Relaxed surfaces of TlBiO3 (Pcca)

Miller indices refer to the conventional cell with roughly a = 5.6 Å, b = 5.6 Å, c = 10.5 Å. A slab's termination, or an adsorbate's site, needn't be the most stable one. Unless it was free, the lattice is the bulk crystal's, which may come from another functional.

A (012) slab (12 Bi, 36 O and 12 Tl atoms), relaxed in r2SCAN+rVV10 with the first 20 atoms held:
60
Lattice="5.5507 0 0 0 15.3045 0 0 0 24.2709" pbc="T T F"
O 3.049 5.77 11.051
O 5.277 13.423 11.051
Tl 1.388 3.536 11.187
Tl 1.388 11.188 11.187
Bi 1.388 7.267 11.288
Bi 1.388 14.919 11.288
O 0 1.871 11.409
O 2.775 9.523 11.409
O 0.274 5.343 11.502
O 2.502 12.995 11.502
O 5.277 7.584 12.769
O 3.049 15.237 12.769
O 2.775 3.404 12.862
O 0 11.057 12.862
Bi 4.163 5.661 12.983
Bi 4.163 13.313 12.983
Tl 4.163 1.739 13.084
Tl 4.163 9.391 13.084
O 2.502 7.157 13.22
O 0.274 14.809 13.22
O 2.909 1.532 7.231
O 5.417 9.185 7.231
Bi 1.204 3.236 7.436
Bi 1.571 10.888 7.436
O 2.035 5.637 7.505
Tl 0.968 7.39 7.492
O 0.741 13.289 7.505
Tl 1.807 15.042 7.492
O 0.355 1.3 8.145
O 2.42 8.952 8.145
O 4.968 3.704 8.541
O 3.358 11.357 8.541
Tl 3.717 5.381 9.013
O 4.953 7.112 9.043
Tl 4.609 13.033 9.013
O 3.373 14.764 9.043
Bi 4.069 1.673 9.139
Bi 4.257 9.325 9.139
O 2.299 3.472 9.229
O 0.476 11.125 9.229
O 5.074 1.802 15.042
O 3.252 9.455 15.042
Bi 1.293 3.602 15.132
Bi 1.482 11.254 15.132
O 0.598 5.815 15.228
O 2.177 13.468 15.228
Tl 1.834 7.546 15.258
Tl 0.942 15.198 15.258
O 2.192 1.571 15.73
O 0.583 9.223 15.73
O 3.13 3.975 16.126
O 5.196 11.628 16.126
Bi 3.979 2.039 16.835
Tl 4.583 5.537 16.779
O 3.516 7.29 16.766
Bi 4.347 9.691 16.835
Tl 3.743 13.189 16.779
O 4.81 14.942 16.766
O 0.134 3.743 17.04
O 2.641 11.395 17.04

A (012) slab (12 Bi, 36 O and 12 Tl atoms), relaxed in r2SCAN+rVV10 with the first 20 atoms held:
60
Lattice="5.5507 0 0 0 15.3045 0 0 0 24.6548" pbc="T T F"
O 5.277 3.551 11.051
O 0 7.024 11.144
O 3.049 11.204 11.051
O 2.775 14.676 11.144
Bi 4.163 1.628 11.265
Bi 4.163 9.28 11.265
Tl 4.163 5.358 11.366
Tl 4.163 13.01 11.366
O 2.502 3.124 11.502
O 0.274 10.776 11.502
O 3.049 5.77 13.153
O 5.277 13.423 13.153
Tl 1.388 3.536 13.289
Tl 1.388 11.188 13.289
Bi 1.388 7.267 13.39
Bi 1.388 14.919 13.39
O 0 1.871 13.511
O 2.775 9.523 13.511
O 0.274 5.343 13.604
O 2.502 12.995 13.604
O 4.476 7.327 6.918
O 3.85 14.979 6.918
Tl 4.496 1.425 7.619
Tl 3.83 9.077 7.619
O 5.312 3.253 7.673
Bi 4.096 5.361 7.653
O 3.014 10.905 7.673
Bi 4.23 13.014 7.653
O 0.424 5.531 8.519
O 2.351 13.183 8.519
O 3.005 1.618 9.296
Tl 1.105 7.323 9.34
O 5.321 9.27 9.296
Tl 1.671 14.975 9.34
Bi 1.3 3.331 9.484
O 3.076 5.777 9.482
Bi 1.476 10.983 9.484
O 5.25 13.429 9.482
O 0.283 1.273 9.628
O 2.492 8.925 9.628
O 5.267 7.621 15.027
O 3.059 15.274 15.027
O 2.474 3.117 15.173
Bi 4.251 5.563 15.171
O 0.301 10.77 15.173
Bi 4.075 13.215 15.171
Tl 4.446 1.571 15.315
Tl 3.88 9.224 15.315
O 2.546 7.277 15.359
O 0.229 14.929 15.359
O 5.126 3.363 16.136
O 3.2 11.015 16.136
Bi 1.454 3.533 17.002
O 0.239 5.641 16.981
Tl 1.055 7.469 17.036
Bi 1.321 11.185 17.002
O 2.536 13.294 16.981
Tl 1.721 15.121 17.036
O 1.074 1.567 17.737
O 1.701 9.219 17.737

A (110) slab (12 Bi, 36 O and 12 Tl atoms), relaxed in r2SCAN+rVV10 with the first 20 atoms held:
60
Lattice="7.8532 0 0 0 10.5252 0 0 0 24.8611" pbc="T T F"
O 3.049 4.952 11.157
O 6.646 7.894 11.214
O 7.173 0.311 11.354
Tl 4.917 3.938 11.449
Bi 0.991 4.095 11.449
Tl 4.917 9.2 11.449
Bi 0.991 9.358 11.449
O 2.662 0.311 11.544
O 6.786 4.952 11.741
O 3.189 7.894 11.684
O 1.087 5.574 13.12
O 4.684 2.631 13.177
O 5.211 10.214 13.317
Bi 6.882 1.168 13.412
Tl 2.956 1.325 13.412
Bi 6.882 6.43 13.412
Tl 2.956 6.587 13.412
O 0.7 10.214 13.507
O 1.228 2.631 13.647
O 4.824 5.574 13.704
O 6.962 4.38 7.128
O 2.856 0.153 7.327
Bi 4.754 9.667 7.323
O 5.912 1.248 7.493
O 3.298 7.945 7.467
Tl 1.411 8.814 7.62
Bi 5.19 3.448 7.753
Tl 0.957 4.118 7.856
O 7.272 8.292 7.894
O 2.935 4.56 8.082
O 0.877 2.345 9.208
O 5.146 5.476 9.183
Tl 6.91 0.979 9.339
Bi 2.73 1.133 9.349
Bi 3.153 6.295 9.403
Tl 6.859 6.719 9.413
O 4.757 9.992 9.413
O 1.182 10.168 9.395
O 5.507 2.747 9.734
O 0.83 5.569 9.708
O 2.366 7.778 15.127
O 7.044 4.957 15.153
O 3.116 0.533 15.448
Tl 1.014 3.806 15.449
O 6.691 0.357 15.466
Bi 4.72 4.23 15.458
Bi 5.143 9.392 15.513
Tl 0.964 9.546 15.522
O 2.727 5.049 15.678
O 6.996 8.18 15.653
O 4.938 5.965 16.779
O 0.601 2.233 16.967
Tl 6.916 6.407 17.005
Bi 2.683 7.077 17.108
Tl 6.462 1.711 17.241
O 4.575 2.58 17.394
O 1.961 9.277 17.368
Bi 3.119 0.858 17.538
O 5.017 10.372 17.534
O 0.911 6.145 17.733

A (112) slab (16 Bi, 48 O and 16 Tl atoms), relaxed in r2SCAN+rVV10 with the first 36 atoms held:
80
Lattice="7.8532 0 0 -0.0067 13.1321 0 0 0 25.9991" pbc="T T F"
O 4.624 2.846 10.529
O 1.081 10.143 10.591
O 3.183 12.861 10.828
O 4.818 9.793 11.059
Bi 2.952 4.088 11.337
Bi 6.876 10.654 11.337
Tl 4.917 0.917 11.421
Tl 6.879 4.214 11.431
Tl 0.987 7.483 11.421
Tl 2.949 10.78 11.431
Bi 0.991 1.043 11.515
Bi 4.914 7.609 11.515
O 6.972 8.47 11.793
O 0.754 5.402 12.024
O 7.173 2.284 12.323
O 2.856 8.12 12.261
O 5.151 5.121 12.401
O 2.662 2.171 12.475
O 5.211 0.612 13.524
O 2.716 10.794 13.598
O 0.7 0.498 13.676
O 5.011 7.794 13.738
O 7.113 10.513 13.975
O 0.894 7.445 14.207
Bi 6.882 1.74 14.485
Bi 2.952 8.306 14.485
Tl 2.956 1.866 14.579
Tl 4.917 5.134 14.568
Tl 6.879 8.432 14.579
Tl 0.987 11.701 14.568
Bi 0.991 5.261 14.662
Bi 4.914 11.827 14.662
O 3.049 6.122 14.94
O 4.684 3.054 15.172
O 6.786 5.772 15.408
O 3.243 13.068 15.47
O 5.437 5.035 6.906
O 0.898 5.308 7.521
O 5.164 11.94 7.665
Bi 6.693 6.279 7.893
O 2.578 1.839 7.959
O 6.996 2.118 8.214
Tl 2.751 6.441 8.173
O 4.569 7.648 8.183
Tl 1.061 3.266 8.258
Bi 4.974 3.345 8.29
O 0.966 12.189 8.311
Tl 6.833 13.096 8.325
Tl 4.925 9.818 8.39
Bi 1.041 9.842 8.462
Bi 3.009 12.915 8.476
O 3.034 10.598 8.906
O 3.28 4.64 9.173
O 6.847 10.025 9.232
O 1.388 7.732 9.278
O 6.374 4.805 9.386
O 1.182 3.058 10.476
O 6.536 12.943 10.526
O 1.331 2.972 15.473
O 6.684 12.856 15.523
O 1.492 11.11 16.613
O 6.479 8.183 16.721
O 1.02 5.89 16.767
O 4.587 11.275 16.826
O 4.833 5.317 17.093
Bi 4.858 3 17.523
Bi 6.826 6.073 17.537
Tl 2.942 6.096 17.609
Tl 1.034 2.819 17.674
O 6.9 3.726 17.688
Bi 2.893 12.569 17.709
Tl 6.806 12.649 17.741
O 0.877 0.664 17.785
O 3.297 8.267 17.816
Tl 5.115 9.474 17.826
O 5.296 0.943 18.04
Bi 1.174 9.636 18.106
O 2.702 3.974 18.334
O 6.969 10.607 18.478
O 2.43 10.88 19.093
